Relaxed crystal structures

CrI3 (R-3), relaxed in r2SCAN+rVV10:
{"group": "R-3", "cell": {"a": 6.892, "c": 19.894}, "sites": [["Cr", "6c", 0, 0, 0.3337], ["I", "18f", 0.6493, 0.0014, 0.0786]]}

CrIBr2 (P-1), relaxed in r2SCAN+rVV10:
{"group": "P-1", "cell": {"a": 7.348, "b": 7.361, "c": 7.429, "alpha": 52.96, "beta": 53.15, "gamma": 51.56}, "sites": [["Cr", "2i", 0.3283, 0.3287, 0.3434], ["I", "2i", 0.7401, 0.4231, 0.081], ["Br", "2i", 0.0755, 0.7187, 0.4318], ["Br", "2i", 0.4379, 0.0745, 0.7158]]}

CrIBr2 (P1), relaxed in r2SCAN+rVV10:
{"group": "P1", "cell": {"a": 7.433, "b": 7.235, "c": 7.597, "alpha": 51.7, "beta": 51.86, "gamma": 52.58}, "sites": [["Cr", "1a", 0.3337, 0.3337, 0.3337], ["Cr", "1a", 0.6625, 0.6754, 0.6616], ["I", "1a", 0.7404, 0.4499, 0.0657], ["Br", "1a", 0.0696, 0.7328, 0.4134], ["Br", "1a", 0.4246, 0.0919, 0.7056], ["Br", "1a", 0.2845, 0.5614, 0.9379], ["I", "1a", 0.9139, 0.2467, 0.5855], ["Br", "1a", 0.5652, 0.9197, 0.2916]]}

ScCrI6 (R3), relaxed in r2SCAN+rVV10:
{"group": "R3", "cell": {"a": 7.043, "c": 20.158}, "sites": [["Cr", "3a", 0, 0, 0.3333], ["Sc", "3a", 0, 0, 0.6657], ["I", "9b", 0.6437, 0.9876, 0.08], ["I", "9b", 0.3395, 0.9851, 0.9196]]}

Cr2I3Cl3 (P1), relaxed in r2SCAN+rVV10:
{"group": "P1", "cell": {"a": 7.557, "b": 7.765, "c": 7.159, "alpha": 51.07, "beta": 51.22, "gamma": 49.7}, "sites": [["Cr", "1a", 0.3337, 0.3337, 0.3337], ["Cr", "1a", 0.6639, 0.671, 0.6643], ["I", "1a", 0.7434, 0.4005, 0.1103], ["I", "1a", 0.078, 0.7255, 0.4543], ["Cl", "1a", 0.414, 0.0465, 0.7226], ["Cl", "1a", 0.3086, 0.5812, 0.9175], ["Cl", "1a", 0.9362, 0.3281, 0.5438], ["I", "1a", 0.5742, 0.9409, 0.2229]]}

NaCrS2 (P-3m1), relaxed in r2SCAN+rVV10:
{"group": "P-3m1", "cell": {"a": 3.546, "c": 6.519}, "sites": [["Cr", "1a", 0, 0, 0], ["Na", "1b", 0, 0, 0.5], ["S", "2d", "1/3", "2/3", 0.2005]]}

Cr2I3Br3 (P1), relaxed in r2SCAN+rVV10:
{"group": "P1", "cell": {"a": 7.54, "b": 7.626, "c": 7.415, "alpha": 52.25, "beta": 52.28, "gamma": 51.73}, "sites": [["Cr", "1a", 0.3337, 0.3337, 0.3337], ["Cr", "1a", 0.6653, 0.6677, 0.6658], ["I", "1a", 0.7403, 0.4177, 0.0895], ["I", "1a", 0.0796, 0.7324, 0.4378], ["Br", "1a", 0.4243, 0.0636, 0.7216], ["Br", "1a", 0.29, 0.5718, 0.9234], ["Br", "1a", 0.9285, 0.2972, 0.5605], ["I", "1a", 0.5715, 0.9271, 0.2506]]}

CrSBr (F-43m), relaxed in r2SCAN+rVV10:
{"group": "F-43m", "cell": {"a": 10.181}, "sites": [["Cr", "16e", 0.1164, 0.1164, 0.1164], ["S", "16e", 0.8869, 0.8869, 0.8869], ["Br", "16e", 0.3734, 0.3734, 0.3734]]}
